Relaxed structures from a DFT study of Ru on Si's site in SiC (F-43m)

They can include metastable forms and reference structures, such as a clean host or a free molecule. Learned potentials proposed many of the starting structures, and made any amorphous part.

A periodic cell (C128RuSi127), relaxed in DD-r2SCAN (15.3% exact exchange):
256
Lattice="-8.6887 8.6887 8.6887 8.6887 -8.6887 8.6887 8.6887 8.6887 -8.6887" pbc="T T T"
C 7.602 7.602 -7.603
Si 8.687 6.516 -6.516
Si 6.518 8.689 -6.518
C 7.601 5.432 -5.429
C 5.433 7.603 -5.434
C 9.773 7.603 -5.431
C 5.428 11.945 -5.429
Si 4.35 8.689 -4.35
Si 4.343 4.344 -4.344
Si 8.687 4.351 -4.337
Si 6.516 6.518 -4.344
C 7.601 3.26 -3.256
C 11.947 3.259 -3.256
C 5.431 5.429 -3.259
C 9.773 5.434 -3.254
C 3.27 7.6 -3.271
C 7.601 7.603 -3.257
C 5.431 9.775 -3.259
C 3.258 11.947 -3.258
Si 4.343 2.171 -2.171
Si 8.687 2.172 -2.172
Si 13.032 2.171 -2.171
Si 2.173 4.341 -2.174
Si 6.516 4.344 -2.171
Si 10.859 4.345 -2.171
Si 4.347 6.515 -2.174
Si 8.687 6.519 -2.17
Si 2.189 8.693 -2.19
Si 6.515 8.689 -2.172
Si 4.347 10.863 -2.174
Si 2.173 13.037 -2.174
C 3.256 1.086 -1.085
C 7.602 1.085 -1.086
C 11.945 1.085 -1.086
C 1.085 3.259 -1.086
C 5.433 3.254 -1.085
C 9.773 3.258 -1.086
C 14.117 3.257 -1.086
C 3.27 5.418 -1.088
C 7.601 5.431 -1.085
C 11.944 5.429 -1.086
C 1.141 7.546 -1.142
C 5.429 7.602 -1.086
C 3.262 9.777 -1.088
C 7.601 9.774 -1.085
C 1.088 11.951 -1.088
C 1.084 16.291 -1.085
Si -0.001 0 0
Si 4.343 0 0
Si 8.688 0 0
Si 13.032 0 0.001
Si 2.171 2.172 0.001
Si 6.517 2.17 0.001
Si 10.858 2.17 0
Si -0.001 4.345 0.001
Si 4.35 4.338 0.001
Si 8.687 4.344 0.001
Si 13.025 4.338 0
Si 2.189 6.498 0.005
Si 6.515 6.517 0.001
Ru -0.001 8.689 0
Si 4.343 8.689 0.001
Si 2.189 10.879 -0.004
Si -0.001 13.032 0
C 3.257 -1.086 1.086
C 7.602 -1.085 1.087
C 11.945 -1.085 1.087
C 1.084 1.086 1.086
C 5.43 1.085 1.087
C 9.773 1.085 1.087
C 14.119 1.086 1.086
C -1.087 3.259 1.087
C 3.258 3.256 1.087
C 7.602 3.258 1.087
C 11.942 3.254 1.086
C 1.088 5.426 1.089
C 5.431 5.429 1.087
C 9.774 5.431 1.086
C -1.144 7.546 1.143
C 3.261 7.6 1.089
C 7.601 7.604 1.086
C 1.141 9.831 1.143
C 5.429 9.775 1.087
C -1.09 11.951 1.089
C 3.27 11.96 1.089
C 1.085 14.119 1.087
Si 4.343 -2.171 2.172
Si 8.687 -2.172 2.173
Si 13.032 -2.171 2.172
Si 2.169 0 2.17
Si 6.516 0 2.173
Si 10.859 0 2.173
Si -0.001 2.172 2.172
Si 4.343 2.171 2.172
Si 8.688 2.172 2.173
Si 13.032 2.171 2.172
Si -2.175 4.341 2.175
Si 2.173 4.34 2.175
Si 6.516 4.345 2.172
Si 10.859 4.344 2.172
Si 0.004 6.498 2.191
Si 4.347 6.514 2.175
Si 8.688 6.519 2.17
Si -2.191 8.693 2.191
Si 2.189 8.684 2.191
Si 6.515 8.689 2.172
Si -0.006 10.879 2.191
Si 4.347 10.863 2.175
Si -2.175 13.037 2.175
Si 2.173 13.037 2.175
C 3.258 -3.256 3.26
C 5.428 -1.086 3.257
C 9.774 -1.086 3.259
C -1.087 1.086 3.258
C 3.253 1.086 3.255
C 7.601 1.086 3.259
C 11.947 1.086 3.257
C 1.085 3.257 3.26
C 5.428 3.259 3.257
C 9.774 3.26 3.257
C -1.09 5.418 3.272
C 3.258 5.43 3.259
C 7.602 5.434 3.255
C 11.944 5.429 3.26
C -3.272 7.6 3.272
C 1.088 7.6 3.263
C 5.431 7.603 3.26
C -1.09 9.777 3.263
C 3.27 9.778 3.272
C 7.601 9.774 3.258
C -3.26 11.947 3.259
C 1.088 11.96 3.272
Si 4.343 -4.344 4.345
Si 2.17 -2.171 4.345
Si 6.513 -2.174 4.341
Si 10.862 -2.174 4.341
Si -0.001 0 4.345
Si 4.337 0 4.338
Si 8.688 0 4.345
Si -2.172 2.171 4.345
Si 2.17 2.171 4.345
Si 6.513 2.174 4.341
Si 10.862 2.174 4.341
Si -4.346 4.344 4.345
Si 4.343 4.344 4.345
Si 8.688 4.351 4.338
Si -2.175 6.514 4.348
Si 2.173 6.514 4.349
Si 6.516 6.517 4.345
Si -0.001 8.689 4.344
Si -2.175 10.863 4.349
Si 2.173 10.863 4.348
Si -0.001 4.338 4.351
Si -4.352 8.689 4.351
Si 4.35 8.688 4.351
C 5.429 -3.259 5.43
C 9.776 -3.271 5.418
C 3.255 -1.086 5.43
C 7.599 -1.089 5.426
C 1.085 1.085 5.431
C 5.416 1.089 5.418
C 9.776 1.089 5.426
C -1.087 3.254 5.435
C 3.255 3.259 5.43
C 7.598 3.271 5.418
C -3.261 5.429 5.433
C 1.085 5.429 5.433
C 5.428 5.433 5.43
C 9.774 5.432 5.43
C -5.435 7.603 5.435
C -1.087 7.602 5.43
C 3.258 7.603 5.433
C 7.602 7.602 5.432
C -3.261 9.775 5.433
C 1.085 9.775 5.43
C 5.433 9.774 5.435
C -5.43 11.945 5.43
Si 8.687 -6.516 6.517
Si 6.513 -4.348 6.515
Si 4.339 -2.174 6.515
Si 8.683 -2.19 6.499
Si 2.171 0 6.517
Si 6.497 -0.005 6.499
Si -0.001 2.17 6.519
Si 4.34 2.174 6.515
Si 8.692 2.19 6.499
Si -2.172 4.344 6.518
Si 2.17 4.345 6.518
Si 6.513 4.348 6.515
Si -4.346 6.517 6.518
Si -0.001 6.517 6.517
Si 4.343 6.517 6.518
Si 8.688 6.516 6.517
Si -6.52 8.689 6.519
Si -2.173 8.689 6.517
Si 2.171 8.689 6.517
Si 6.517 8.688 6.519
C 7.545 1.143 7.546
C 7.602 -7.602 7.604
C 7.599 -3.263 7.6
C 1.085 -1.085 7.604
C 5.425 -1.089 7.6
C 3.258 1.086 7.603
C -3.258 3.26 7.603
C 1.085 3.258 7.604
C 5.416 3.271 7.6
C -5.43 5.432 7.603
C -1.087 5.431 7.603
C 3.253 5.434 7.603
C 7.601 5.43 7.603
C -3.259 7.603 7.603
C 1.084 7.604 7.603
C 5.43 7.602 7.604
Si 6.516 -6.516 8.689
Si 2.171 -2.172 8.689
Si 6.497 -2.19 8.684
Si -0.001 0 8.689
Si 4.344 0 8.689
Si -2.173 2.172 8.689
Si 2.171 2.172 8.689
Si 6.497 2.19 8.694
Si -0.001 4.344 8.689
Si -4.339 4.351 8.689
Si 4.337 4.351 8.69
Si -6.518 6.516 8.689
Si -2.171 6.519 8.689
Si 2.169 6.519 8.689
Si 6.516 6.516 8.689
C 5.416 -3.271 9.778
C 3.258 -1.086 9.775
C 1.085 1.085 9.774
C 5.425 1.089 9.778
C -1.087 3.258 9.775
C 3.255 3.26 9.775
C -3.255 5.434 9.775
C 1.084 5.431 9.775
C 5.428 5.432 9.775
Si 4.34 -2.174 10.863
Si 2.171 0 10.861
Si -0.001 2.17 10.859
Si 4.339 2.174 10.863
Si -2.173 4.345 10.86
Si 2.17 4.344 10.86
C 1.085 -1.085 11.947
C 3.255 1.086 11.949
C -3.257 3.259 11.949
C 1.085 3.254 11.943
C -1.087 5.429 11.946
C 3.258 5.429 11.945
Si 2.17 -2.171 13.034
Si -0.001 0 13.033
Si -2.173 2.171 13.034
Si 2.17 2.171 13.033
Si -0.002 4.338 13.027
C 1.084 1.086 14.12
C -1.087 3.257 14.118

A periodic cell (C128RuSi127, charge +1, net moment 1 μB), relaxed in r2SCAN:
256
Lattice="-8.7134 8.7134 8.7134 8.7134 -8.7134 8.7134 8.7134 8.7134 -8.7134" pbc="T T T"
Si 6.563 8.734 -6.564
Si 8.72 6.535 -6.535
C 5.506 7.586 -5.483
Si 13.069 4.356 -4.356
Ru 4.356 8.713 -4.356
Si 6.563 6.506 -4.336
C 3.266 3.268 -3.268
C 7.625 3.266 -3.267
C 11.981 3.266 -3.267
C 5.446 5.441 -3.264
C 9.805 5.443 -3.266
C 7.632 7.62 -3.262
C 3.266 11.986 -3.264
C 5.506 9.841 -3.229
Si 4.356 2.177 -2.178
Si 13.069 2.178 -2.179
Si 6.539 4.348 -2.172
Si 10.894 4.354 -2.177
Si 4.372 6.515 -2.157
Si 8.723 6.528 -2.171
Si 4.339 10.912 -2.157
Si 2.172 13.078 -2.172
Si 2.148 8.734 -2.149
Si 6.563 8.693 -2.149
C 3.267 1.09 -1.09
C 11.979 1.089 -1.088
C 1.088 3.268 -1.089
C 5.445 3.266 -1.088
C 9.801 3.267 -1.089
C 3.262 5.443 -1.086
C 7.625 5.444 -1.087
C 5.446 7.621 -1.084
C 3.266 9.806 -1.084
C 1.086 11.983 -1.087
Si 4.356 0 0
Si 2.18 2.179 -0.002
Si 6.533 2.176 0.001
Si 10.888 2.177 -0.004
Si 0 4.359 -0.002
Si 4.359 4.352 0.005
Si 8.714 4.355 0.003
Si 2.175 6.536 0.005
Si 6.539 6.529 0.009
Si 4.356 8.713 0.006
Si 2.172 10.898 0.009
Si -0.003 13.072 0.003
C 3.267 -1.089 1.09
C 1.092 1.09 1.087
C 5.444 1.089 1.09
C 9.79 1.091 1.081
C 14.159 1.092 1.085
C -1.089 3.269 1.088
C 3.267 3.268 1.089
C 7.621 3.268 1.089
C 11.975 3.27 1.087
C 1.088 5.446 1.09
C 5.445 5.445 1.091
C 9.801 5.446 1.09
C -1.093 7.624 1.092
C 3.266 7.625 1.089
C 7.625 7.624 1.091
C 1.087 9.803 1.091
C 5.445 9.802 1.089
C -1.09 11.981 1.09
C 3.267 11.982 1.091
C 1.09 14.159 1.089
C -1.079 16.336 1.081
Si 10.862 -0.02 2.15
Si 4.355 -2.178 2.179
Si 2.18 0.001 2.178
Si 6.531 -0.001 2.178
Si 0.01 2.185 2.172
Si 4.356 2.178 2.179
Si 8.705 2.179 2.178
Si 13.086 2.199 2.158
Si -2.174 4.365 2.173
Si 2.18 4.359 2.178
Si 6.533 4.356 2.181
Si 10.888 4.362 2.18
Si 0 6.537 2.179
Si 4.356 6.536 2.18
Si 8.713 6.535 2.181
Si -2.181 8.714 2.181
Si 2.177 8.714 2.181
Si 6.535 8.713 2.181
Si -0.002 10.892 2.181
Si 4.355 10.891 2.18
Si -2.177 13.065 2.18
Si 2.178 13.071 2.181
C 11.918 1.127 3.23
C 3.267 -3.268 3.268
C 1.089 -1.089 3.268
C 5.444 -1.089 3.268
C 9.792 -1.094 3.263
C -1.081 1.094 3.263
C 3.267 1.089 3.268
C 7.622 1.089 3.268
C 1.092 3.27 3.267
C 5.444 3.268 3.268
C 9.79 3.276 3.266
C -1.089 5.447 3.268
C 3.267 5.447 3.268
C 7.62 5.449 3.268
C 11.979 5.445 3.269
C -3.269 7.624 3.269
C 1.088 7.625 3.268
C 5.444 7.625 3.268
C -1.091 9.803 3.269
C 3.267 9.802 3.268
C 7.623 9.802 3.268
C -3.268 11.982 3.269
C 1.091 11.978 3.268
C 5.444 11.98 3.268
C -1.079 14.15 3.266
Si 10.862 -2.208 4.337
Si -2.15 2.208 4.337
Si 2.18 -2.179 4.358
Si 6.531 -2.179 4.356
Si 0.006 0 4.357
Si 4.356 0 4.357
Si 8.705 0 4.357
Si 2.18 2.179 4.356
Si 6.531 2.179 4.358
Si 10.862 2.208 4.378
Si -4.358 4.363 4.357
Si 0.008 4.364 4.354
Si 4.356 4.357 4.357
Si 8.703 4.364 4.361
Si -2.179 6.537 4.356
Si 2.179 6.537 4.356
Si 6.532 6.537 4.358
Si -4.358 8.713 4.357
Si -0.001 8.713 4.357
Si 4.356 8.713 4.357
Si -2.179 10.89 4.358
Si 2.179 10.89 4.358
Si 6.532 10.89 4.357
Si -4.358 13.064 4.357
Si 0.008 13.062 4.361
C 5.444 -3.268 5.446
C 9.79 -3.276 5.448
C 3.267 -1.089 5.447
C 7.622 -1.089 5.446
C 1.089 1.089 5.446
C 5.444 1.089 5.447
C -1.079 3.276 5.448
C 3.267 3.268 5.446
C 7.619 3.27 5.448
C -3.268 5.445 5.446
C 1.091 5.449 5.446
C 5.444 5.447 5.447
C 9.8 5.447 5.447
C -5.446 7.624 5.445
C -1.091 7.624 5.446
C 3.267 7.625 5.447
C 7.623 7.625 5.447
C -3.269 9.803 5.445
C 1.088 9.802 5.447
C 5.444 9.802 5.447
C 11.918 -1.127 5.484
C 9.792 1.094 5.451
Si 6.533 -4.356 6.533
Si 10.888 -4.362 6.534
Si 4.356 -2.178 6.535
Si 8.705 -2.179 6.536
Si 2.18 -0.001 6.536
Si 6.531 0.001 6.536
Si 0.007 2.179 6.536
Si 4.355 2.178 6.535
Si 8.701 2.185 6.542
Si -2.177 4.362 6.534
Si 2.178 4.356 6.533
Si 6.531 4.359 6.536
Si -4.358 6.537 6.535
Si -0.002 6.535 6.533
Si 4.355 6.536 6.534
Si 8.712 6.537 6.535
Si -6.534 8.714 6.533
Si -2.182 8.713 6.533
Si 2.177 8.713 6.534
Si 6.535 8.714 6.534
Si 0 10.889 6.536
C 7.625 -7.624 7.623
C 5.445 -5.445 7.623
C 3.267 -3.268 7.625
C 7.622 -3.268 7.625
C 1.092 -1.09 7.627
C 5.444 -1.089 7.625
C 9.79 -1.091 7.634
C -1.079 1.091 7.634
C 3.267 1.089 7.625
C 7.619 1.09 7.627
C -3.264 3.27 7.628
C 1.09 3.268 7.625
C 5.444 3.268 7.625
C -5.447 5.447 7.626
C -1.09 5.446 7.624
C 3.267 5.445 7.623
C 7.623 5.446 7.625
C -7.622 7.624 7.622
C -3.27 7.624 7.623
C 1.087 7.624 7.623
C 5.445 7.625 7.625
C -1.094 9.802 7.622
Si 6.539 -6.529 8.705
Si 4.359 -4.352 8.71
Si 2.18 -2.179 8.716
Si 6.533 -2.176 8.713
Si 0.008 -0.004 8.722
Si 4.356 0 8.715
Si 8.703 0.004 8.722
Si -2.177 2.177 8.719
Si 2.178 2.176 8.713
Si 6.531 2.179 8.716
Si -4.361 4.361 8.718
Si -0.003 4.355 8.712
Si 4.353 4.352 8.709
Si -6.535 6.537 8.715
Si -2.182 6.534 8.712
Si 2.172 6.529 8.705
Si 6.537 6.536 8.709
Si -8.705 8.717 8.706
Si -0.01 8.71 8.706
Si 4.356 8.713 8.708
C 5.445 -3.266 9.802
C 3.267 -1.09 9.804
C 1.091 1.089 9.806
C 5.444 1.09 9.804
C -1.09 3.267 9.803
C 3.267 3.266 9.802
C -3.269 5.446 9.803
C 1.086 5.444 9.801
C 5.45 5.443 9.8
C -1.094 7.623 9.801
C 3.266 7.621 9.798
Si 4.356 -2.177 10.893
Si 2.179 -0.001 10.894
Si -0.002 2.176 10.892
Si 4.355 2.177 10.893
Si 2.172 4.348 10.886
Si -2.182 4.354 10.892
Si -0.012 6.528 10.885
Si 4.339 6.515 10.872
C 5.446 -5.441 11.978
C 1.088 -1.089 11.982
C 3.267 1.09 11.982
C 1.087 3.266 11.981
C -1.094 5.443 11.98
C 3.266 5.441 11.978
Si 2.177 -2.177 13.071
Si -0.001 0 13.071
Si 2.177 2.177 13.07
Si -0.01 4.349 13.067
C 1.088 1.089 14.159
C -1.094 3.265 14.16
Si 0 2.178 15.247

A periodic cell (C128RuSi127), relaxed in r2SCAN:
256
Lattice="-8.7134 8.7134 8.7134 8.7134 -8.7134 8.7134 8.7134 8.7134 -8.7134" pbc="T T T"
C 7.624 7.624 -7.625
Si 8.712 6.535 -6.535
Si 6.536 8.714 -6.537
C 7.623 5.448 -5.444
C 5.449 7.625 -5.449
C 9.801 7.624 -5.446
C 5.443 11.979 -5.444
Si 4.356 4.356 -4.356
Si 6.535 6.536 -4.357
Si 4.362 8.714 -4.363
Si 8.712 4.363 -4.349
C 7.623 3.269 -3.265
C 11.981 3.269 -3.265
C 5.447 5.445 -3.268
C 9.801 5.45 -3.263
C 3.28 7.621 -3.28
C 7.623 7.625 -3.266
C 5.446 9.803 -3.268
C 3.267 11.981 -3.267
Si 4.356 2.178 -2.177
Si 8.712 2.178 -2.178
Si 13.069 2.177 -2.177
Si 2.179 4.353 -2.18
Si 6.535 4.356 -2.177
Si 10.889 4.357 -2.177
Si 4.359 6.533 -2.18
Si 8.712 6.537 -2.176
Si 2.195 8.719 -2.196
Si 6.534 8.713 -2.178
Si 4.359 10.894 -2.18
Si 2.179 13.074 -2.18
C 3.266 1.089 -1.088
C 7.624 1.088 -1.089
C 11.979 1.089 -1.089
C 1.088 3.268 -1.089
C 5.449 3.264 -1.089
C 9.801 3.267 -1.089
C 14.157 3.266 -1.089
C 3.28 5.433 -1.092
C 7.623 5.446 -1.088
C 11.978 5.444 -1.089
C 1.146 7.566 -1.147
C 5.444 7.624 -1.089
C 3.271 9.805 -1.091
C 7.623 9.801 -1.088
C 1.091 11.986 -1.091
C 1.087 16.337 -1.088
Si -0.001 0 0
Si 4.356 0 0.001
Si 8.712 0 0
Si 13.069 0 0
Si 2.177 2.178 0
Si 6.536 2.176 0.001
Si 10.888 2.176 0
Si 13.062 4.35 0
Si -0.001 4.357 0
Si 4.362 4.35 0.001
Si 8.712 4.357 0
Si 2.195 6.517 0.006
Si 6.534 6.535 0.001
Ru -0.001 8.713 0
Si 4.355 8.713 0.001
Si 2.195 10.909 -0.005
Si -0.001 13.07 0.001
C 3.266 -1.089 1.089
C 7.624 -1.088 1.09
C 11.979 -1.088 1.09
C 1.087 1.09 1.089
C 5.445 1.089 1.09
C 9.801 1.088 1.09
C 14.159 1.089 1.089
C -1.091 3.268 1.09
C 3.268 3.266 1.09
C 7.624 3.267 1.09
C 11.976 3.263 1.089
C 1.091 5.442 1.092
C 5.447 5.445 1.09
C 9.801 5.446 1.089
C -1.148 7.566 1.148
C 3.271 7.622 1.092
C 7.623 7.625 1.089
C 5.444 9.803 1.09
C 1.146 9.86 1.148
C -1.093 11.986 1.092
C 3.279 11.994 1.093
C 1.088 14.159 1.09
Si 4.356 -2.178 2.178
Si 8.712 -2.178 2.179
Si 13.069 -2.177 2.178
Si 2.175 0 2.177
Si 6.534 0 2.179
Si 10.891 0 2.179
Si -0.001 2.179 2.179
Si 4.355 2.177 2.178
Si 8.712 2.178 2.179
Si 13.069 2.178 2.178
Si -2.182 4.353 2.181
Si 2.179 4.353 2.181
Si 6.535 4.357 2.178
Si 10.89 4.356 2.178
Si 0.004 6.517 2.197
Si 4.36 6.533 2.181
Si 8.712 6.537 2.177
Si -2.197 8.719 2.197
Si 2.195 8.708 2.197
Si 6.534 8.713 2.179
Si -0.006 10.91 2.197
Si 4.359 10.894 2.181
Si -2.182 13.074 2.181
Si 2.179 13.074 2.181
C 3.267 -3.265 3.269
C 5.443 -1.089 3.266
C 9.802 -1.089 3.269
C -1.09 1.089 3.267
C 3.262 1.089 3.264
C 7.623 1.089 3.269
C 11.981 1.089 3.266
C 1.088 3.266 3.269
C 5.444 3.269 3.266
C 9.802 3.269 3.266
C -1.093 5.433 3.281
C 3.267 5.445 3.269
C 7.623 5.45 3.264
C 11.978 5.445 3.269
C -3.282 7.621 3.281
C 1.091 7.622 3.273
C 5.447 7.624 3.269
C -1.093 9.805 3.273
C 3.279 9.806 3.281
C 7.623 9.802 3.267
C -3.269 11.982 3.269
C 1.091 11.994 3.281
Si 4.356 -4.357 4.357
Si 2.176 -2.178 4.358
Si 6.532 -2.181 4.353
Si 10.893 -2.18 4.353
Si -0.001 0 4.357
Si 4.349 -0.001 4.35
Si 8.712 0 4.358
Si -2.179 2.178 4.358
Si 2.177 2.177 4.357
Si 6.532 2.18 4.353
Si 10.893 2.18 4.353
Si -4.358 4.357 4.357
Si 0 4.35 4.364
Si 4.356 4.357 4.357
Si 8.713 4.363 4.35
Si -2.181 6.533 4.361
Si 2.179 6.533 4.361
Si 6.535 6.536 4.357
Si -4.364 8.714 4.364
Si -0.001 8.714 4.357
Si 4.362 8.713 4.364
Si -2.182 10.894 4.361
Si 2.179 10.894 4.361
C 5.444 -3.268 5.446
C 9.805 -3.281 5.433
C 3.264 -1.089 5.445
C 7.621 -1.092 5.442
C 1.088 1.088 5.447
C 5.432 1.092 5.433
C 9.804 1.092 5.442
C 3.264 3.269 5.445
C 7.62 3.281 5.433
C -3.27 5.445 5.449
C 1.088 5.445 5.448
C 5.444 5.448 5.445
C 9.802 5.448 5.445
C -1.09 7.624 5.446
C 3.268 7.624 5.448
C 7.624 7.624 5.447
C -3.27 9.803 5.448
C 1.088 9.803 5.446
C -5.446 11.979 5.445
C -1.09 3.263 5.45
C -5.451 7.625 5.45
C 5.449 9.802 5.45
Si 8.712 -6.535 6.536
Si 6.532 -4.361 6.533
Si 4.351 -2.181 6.533
Si 8.707 -2.196 6.518
Si 2.177 0 6.536
Si 6.516 -0.005 6.518
Si -0.001 2.176 6.538
Si 4.352 2.18 6.534
Si 8.718 2.196 6.518
Si -2.178 4.356 6.536
Si 2.176 4.357 6.537
Si 6.532 4.361 6.534
Si -4.358 6.536 6.536
Si -0.001 6.535 6.535
Si 4.355 6.536 6.537
Si 8.712 6.535 6.536
Si -6.538 8.714 6.537
Si -2.179 8.714 6.535
Si 2.177 8.713 6.535
Si 6.536 8.713 6.538
C 7.624 -7.624 7.626
C 7.62 -3.272 7.622
C 1.088 -1.088 7.626
C 5.44 -1.092 7.622
C 3.267 1.089 7.625
C 7.565 1.147 7.567
C -3.267 3.269 7.625
C 1.088 3.267 7.626
C 5.432 3.281 7.622
C -5.446 5.448 7.625
C -1.09 5.447 7.625
C 3.262 5.45 7.625
C 7.623 5.445 7.625
C -3.268 7.625 7.625
C 1.087 7.625 7.624
C 5.445 7.624 7.625
Si 6.534 -6.535 8.714
Si 2.177 -2.178 8.714
Si 6.516 -2.196 8.709
Si -0.001 0 8.714
Si 4.356 0 8.714
Si -2.18 2.178 8.714
Si 2.177 2.178 8.714
Si 6.516 2.196 8.719
Si -4.351 4.363 8.713
Si -0.001 4.357 8.714
Si 4.349 4.363 8.715
Si -6.536 6.535 8.714
Si -2.177 6.537 8.714
Si 2.175 6.537 8.714
Si 6.534 6.535 8.714
C 5.431 -3.281 9.806
C 3.267 -1.089 9.803
C 1.088 1.088 9.802
C 5.44 1.092 9.806
C -1.09 3.267 9.802
C 3.265 3.269 9.803
C -3.265 5.45 9.803
C 1.087 5.447 9.803
C 5.444 5.448 9.803
Si 4.352 -2.18 10.894
Si 2.177 0 10.892
Si -0.001 2.176 10.89
Si 4.352 2.18 10.894
Si -2.179 4.357 10.891
Si 2.176 4.356 10.892
C 1.088 -1.089 11.981
C 3.265 1.089 11.983
C -3.267 3.269 11.983
C 1.088 3.263 11.977
C -1.09 5.444 11.98
C 3.268 5.445 11.979
Si 2.176 -2.177 13.071
Si -0.001 0 13.071
Si -2.179 2.177 13.071
Si 2.176 2.178 13.07
Si -0.002 4.35 13.064
C 1.087 1.089 14.16
C -1.091 3.266 14.158
